Relaxed surfaces of HfPbF6 (Cmme)

Miller indices refer to the conventional cell with roughly a = 7.5 Å, b = 11.1 Å, c = 5.3 Å. A slab's termination, or an adsorbate's site, needn't be the most stable one. Unless it was free, the lattice is the bulk crystal's, which may come from another functional.

A (110) slab (24 F, 4 Hf and 4 Pb atoms), relaxed in r2SCAN:
32
Lattice="5.3311 0 0 0 6.7346 0 0 0 26.7121" pbc="T T F"
F 4.703 2.518 7.502
F 4.066 6.693 7.588
F 1.299 6.462 8.171
Pb 2.848 4.808 8.631
Hf 5.253 1.132 8.755
F 1.516 2.362 8.951
F 4.12 2.204 10.022
F 4.251 6.244 9.965
F 1.187 4.793 10.466
F 0.847 0.627 10.7
F 3.788 4.426 11.515
Pb 2.502 2.361 11.776
Hf 5.313 5.727 11.841
F 4.111 0.533 12.378
F 0.735 3.933 12.808
F 1.519 6.461 12.92
F 3.812 2.835 13.792
F 4.596 5.363 13.904
F 1.22 2.029 14.334
Pb 2.829 0.2 14.936
Hf 0.018 3.569 14.871
F 1.543 4.87 15.197
F 4.484 1.935 16.012
F 4.144 4.503 16.246
F 1.211 0.357 16.69
F 1.08 3.052 16.748
F 3.815 0.2 17.761
Hf 0.078 1.429 17.957
Pb 2.483 4.488 18.081
F 4.032 2.834 18.541
F 1.265 2.603 19.124
F 0.628 0.043 19.21

A (201) slab (48 F, 8 Hf and 8 Pb atoms), relaxed in r2SCAN:
64
Lattice="8.5892 0 0 1.3004 8.4902 0 0 0 26.532" pbc="T T F"
F 7.649 0.992 7.524
F 3.424 2.058 7.523
F 5.783 3.165 7.524
F 7.497 7.318 7.523
F 4.239 5.365 8.119
F 2.3 7.623 8.119
Pb 7.987 3.17 8.456
Pb 4.683 7.707 8.525
Hf 4.143 3.426 8.739
Hf 8.958 7.822 8.739
F 2.171 3.733 9.003
F 8.963 5.825 9.003
F 8.448 1.164 9.801
F 6.074 3.929 9.801
F 4.386 1.81 9.908
F 7.398 8.307 9.908
F 2.285 0.12 10.472
F 5.409 6.486 10.472
F 3.944 4.319 10.714
F 1.221 7.489 10.714
F 0.953 2.683 11.374
F 7.742 4.781 11.374
Pb 1.526 4.997 11.545
Hf 0.795 0.705 11.757
Hf 5.762 4.924 11.757
Pb 4.984 0.592 11.901
F 7.423 0.903 12.203
F 5.661 2.956 12.203
F 2.657 1.243 12.731
F 6.576 6.683 12.731
F 4.209 5.477 12.912
F 2.407 7.576 12.912
F 2.165 3.723 13.62
F 8.953 5.822 13.62
F 0.615 1.566 13.801
F 6.585 4.616 13.801
F 4.438 1.906 14.329
F 7.501 8.344 14.329
Pb 6.877 2.217 14.631
Hf 2.477 2.104 14.775
Hf 7.399 6.375 14.775
Pb 3.046 6.302 14.987
F 2.319 0.126 15.158
F 5.42 6.518 15.158
F 3.351 3.81 15.818
F 9.218 6.981 15.818
F 0.987 2.689 16.06
F 7.752 4.813 16.06
F 7.475 0.999 16.624
F 5.763 2.993 16.624
F 3.414 1.645 16.731
F 7.087 7.37 16.731
F 4.199 5.474 17.529
F 2.402 7.567 17.529
Hf 4.203 3.477 17.793
Hf 9.018 7.873 17.793
Pb 8.479 3.592 18.007
Pb 5.174 8.129 18.076
F 2.272 3.676 18.413
F 8.922 5.935 18.413
F 8.437 0.751 19.009
F 4.212 1.817 19.008
F 5.665 3.981 19.009
F 7.379 8.134 19.008

A (221) slab (48 F, 8 Hf and 8 Pb atoms), relaxed in r2SCAN:
64
Lattice="6.7346 0 0 2.5615 12.348 0 0 0 25.9262" pbc="T T F"
F 8.51 8.953 7.189
Pb 2.923 12.342 7.736
F 4.841 1.588 7.753
F 4.692 11.048 8.116
F 2.166 1.351 8.272
F 2.374 3.895 8.376
F 4.933 4.099 8.609
F 7.426 6.801 8.866
Hf 3.68 2.569 9.024
Hf 8.397 8.534 9.05
F 3.367 7.541 9.441
F 2.521 10.344 9.385
F 6.684 9.377 9.63
F 6.734 0.629 9.911
Pb 6.883 4.719 9.96
F 4.06 0.634 10.114
Pb 5.036 11.006 10.379
F 5.138 2.67 10.613
F 5.197 6.221 10.65
F 2.452 2.741 10.672
F 2.299 5.638 11.049
F 1.854 8.242 11.156
F 4.436 8.857 11.456
Hf 5.661 0.808 11.666
Hf 3.641 7.003 11.663
F 7.492 11.258 11.713
F 3.305 12.01 12.131
F 6.949 2.241 12.242
F 6.704 4.978 12.562
F 4.045 1.465 12.672
F 4.056 5.177 12.785
Pb 2.272 3.222 12.934
Pb 7.024 9.126 12.992
F 5.24 7.171 13.141
F 5.251 10.883 13.254
F 2.592 7.37 13.365
F 2.347 10.107 13.684
F 5.991 0.338 13.795
F 1.804 1.09 14.213
Hf 5.655 5.345 14.263
Hf 3.635 11.54 14.26
F 4.86 3.491 14.47
F 7.442 4.106 14.77
F 6.997 6.71 14.877
F 4.099 6.127 15.277
F 6.844 9.607 15.254
F 4.158 9.678 15.313
Pb 4.26 1.342 15.547
F 5.236 11.714 15.812
Pb 2.413 7.629 15.966
F 2.562 11.719 16.015
F 2.613 2.971 16.296
F 6.775 2.004 16.541
F 5.929 4.807 16.485
Hf 0.899 3.814 16.877
Hf 5.616 9.779 16.902
F 1.87 5.547 17.06
F 4.363 8.249 17.317
F 6.922 8.453 17.551
F 7.13 10.997 17.655
F 4.604 1.3 17.81
Pb 6.373 0.006 18.19
F 4.455 10.76 18.173
F 0.787 3.395 18.737

A (111) slab (36 F, 6 Hf and 6 Pb atoms), relaxed in r2SCAN:
48
Lattice="6.7346 0 0 2.5615 8.1984 0 0 0 28.7332" pbc="T T F"
F 5.874 1.082 7.588
F 5.447 3.291 8.979
Pb 6.822 5.425 9.301
Hf 5.844 1.339 9.471
F 7.195 7.863 9.491
F 3.161 7.99 9.496
F 0.852 2.389 9.876
F 4.858 6.225 10.008
F 2.05 5.905 10.721
F 4.33 1.913 10.771
Hf 3.601 7.076 11.354
F 6.324 0.513 11.485
F 6.528 4.576 11.475
F 2.162 0.569 11.552
Pb 2.326 2.978 11.616
F 3.941 4.96 12.093
F 5.364 6.69 12.632
Pb 4.454 0.44 13.186
F 2.761 7.071 13.2
F 4.656 2.905 13.301
Hf 5.676 4.66 13.346
F 7.281 3.17 13.386
F 2.373 1.612 13.994
F 7.211 5.801 14.002
F 6.258 1.133 14.731
F 4.362 5.321 14.739
F 6.188 3.763 15.347
Hf 1.059 2.273 15.387
F 2.079 4.028 15.432
Pb 2.281 6.493 15.548
F 6.536 8.061 15.533
F 1.37 0.244 16.101
F 2.794 1.973 16.64
Pb 4.408 3.955 17.117
F 4.573 6.364 17.181
F 7.145 6.42 17.249
F 6.941 2.357 17.258
Hf 5.695 8.055 17.379
F 4.684 1.028 18.012
F 2.405 5.021 17.962
F 1.876 0.708 18.725
F 5.882 4.544 18.857
F 6.135 7.142 19.237
F 8.836 7.269 19.242
Hf 7.625 5.594 19.262
Pb 6.647 1.508 19.432
F 1.288 3.642 19.754
F 7.595 5.851 21.145
